Relaxed structures: Fm-3m KI(100) on P42/mcm AgTaF6(001)

2 cells of KI(100) on 2 of AgTaF6(001), with [011] along [100]; the film is strained by −0.2% and −0.2% in the plane and +0.3% along its normal. The learned potential PET-MAD placed the film on the substrate, for up to three pairs of terminations. DFT then relaxed up to 6 Å on each side of the interface, with the rest of the substrate held and the rest of the film rigid, and the same atoms of each slab alone.

The interface (8 Ag, 48 F, 12 I, 12 K and 8 Ta atoms), relaxed in r2SCAN+rVV10:
88
Lattice="4.9509 0 0 0 9.9017 0 0 0 50.4" pbc="T T F"
F 1.515 1.601 6.597
F 3.444 8.215 6.57
Ag 4.938 9.872 6.609
F 3.377 3.413 6.674
F 1.556 6.421 6.666
Ta 2.377 2.606 8.026
Ta 2.572 7.228 8.006
F 1.014 3.895 8.102
F 3.929 5.933 8.085
F 3.671 1.172 8.193
F 1.297 8.677 8.167
F 3.621 8.28 9.236
F 1.346 1.55 9.266
F 3.324 3.495 9.403
F 1.631 6.356 9.398
Ag 4.936 4.941 10.385
Ag 4.923 9.88 10.415
F 3.435 1.516 11.379
F 1.516 3.435 11.379
F 3.435 6.466 11.379
F 1.516 8.386 11.379
F 1.121 1.121 12.718
Ta 2.475 2.475 12.718
F 3.829 3.829 12.718
F 1.121 6.072 12.718
Ta 2.475 7.426 12.718
F 3.829 8.78 12.718
F 3.435 1.516 14.057
F 1.516 3.435 14.057
F 3.435 6.466 14.057
F 1.516 8.386 14.057
Ag 0 0 15.037
Ag 0 4.951 15.037
F 1.516 1.516 16.017
F 3.435 3.435 16.017
F 1.516 6.466 16.017
F 3.435 8.386 16.017
F 3.829 1.121 17.357
Ta 2.475 2.475 17.357
F 1.121 3.829 17.357
F 3.829 6.072 17.357
Ta 2.475 7.426 17.357
F 1.121 8.78 17.357
F 1.584 1.521 18.74
F 3.426 3.473 18.667
F 1.538 6.419 18.67
F 3.385 8.367 18.738
Ag 4.891 0.06 19.595
Ag 4.893 5.007 19.744
F 1.181 8.218 20.601
F 3.707 1.774 20.687
F 1.439 3.446 20.783
F 3.416 6.53 20.84
F 1.362 0.969 21.731
F 3.483 9.012 21.771
Ta 2.513 2.436 22.003
F 1.13 6.008 22.009
Ta 2.296 7.57 21.99
F 3.66 3.999 22.07
F 1.235 8.357 23.331
F 3.499 1.653 23.405
F 1.447 3.141 23.442
F 3.261 6.841 23.49
Ag 4.92 5.061 23.854
K 2.351 2.321 26.018
K 2.337 7.547 26.063
I 4.82 9.881 26.36
I 4.809 4.929 26.479
I 2.357 2.488 29.717
I 2.356 7.389 29.728
K 4.831 9.891 29.776
K 4.833 4.938 29.899
K 2.357 2.461 33.29
I 4.832 4.936 33.29
K 2.357 7.411 33.29
I 4.832 9.887 33.29
I 2.357 2.461 36.807
K 4.832 4.936 36.807
I 2.357 7.411 36.807
K 4.832 9.887 36.807
K 2.366 2.47 40.322
I 4.839 4.945 40.296
K 2.366 7.42 40.322
I 4.839 9.896 40.296
I 2.36 2.471 43.832
K 4.837 4.944 43.771
I 2.36 7.421 43.832
K 4.837 9.895 43.771

The strained slab of Fm-3m KI(100) alone (12 I and 12 K atoms), relaxed in r2SCAN+rVV10:
24
Lattice="4.9509 0 0 0 9.9017 0 0 0 30.72" pbc="T T F"
K 2.367 2.455 6.639
I 4.841 4.933 6.577
K 2.367 7.406 6.639
I 4.841 9.883 6.577
I 2.364 2.453 10.113
K 4.841 4.927 10.086
I 2.364 7.404 10.113
K 4.841 9.878 10.086
K 2.362 2.446 13.601
I 4.838 4.922 13.601
K 2.362 7.397 13.601
I 4.838 9.872 13.601
I 2.362 2.446 17.118
K 4.838 4.922 17.118
I 2.362 7.397 17.118
K 4.838 9.872 17.118
K 2.371 2.455 20.633
I 4.844 4.931 20.607
K 2.371 7.406 20.633
I 4.844 9.882 20.607
I 2.365 2.456 24.143
K 4.843 4.93 24.082
I 2.365 7.407 24.143
K 4.843 9.881 24.082
